Relaxed crystal structures

PbN2S2 (P212121), relaxed in r2SCAN+rVV10:
{"group": "P2_12_12_1", "cell": {"a": 4.133, "b": 7.464, "c": 12.718}, "sites": [["Pb", "4a", 0.0994, 0.1359, 0.1191], ["N", "4a", 0.0141, 0.4058, 0.0188], ["N", "4a", 0.1968, 0.4106, 0.6694], ["S", "4a", 0.0562, 0.5994, 0.7266], ["S", "4a", 0.0864, 0.5894, 0.0685]]}

La2ZrN2S2 (I4/mmm), relaxed in r2SCAN+rVV10:
{"group": "I4/mmm", "cell": {"a": 4.261, "c": 14.677}, "sites": [["La", "4e", 0, 0, 0.3806], ["Zr", "2a", 0, 0, 0], ["N", "4c", 0, 0.5, 0], ["S", "4e", 0, 0, 0.1782]]}

La2TiN2S2 (Fmm2), relaxed in r2SCAN+rVV10:
{"group": "Fmm2", "cell": {"a": 5.787, "b": 14.646, "c": 5.787}, "sites": [["La", "8c", 0, 0.1185, 0], ["Ti", "4a", 0, 0, 0.4869], ["N", "8d", 0.2488, 0, 0.2632], ["S", "8c", 0, 0.1737, 0.5032]]}

LiTiNS (Pmmn), relaxed in r2SCAN+rVV10:
{"group": "Pmmn", "origin": 1, "cell": {"a": 4.021, "b": 3.358, "c": 8.069}, "sites": [["Li", "2a", 0, 0, 0.5373], ["Ti", "2a", 0, 0, 0.0896], ["N", "2b", 0, 0.5, 0.9531], ["S", "2b", 0, 0.5, 0.3229]]}
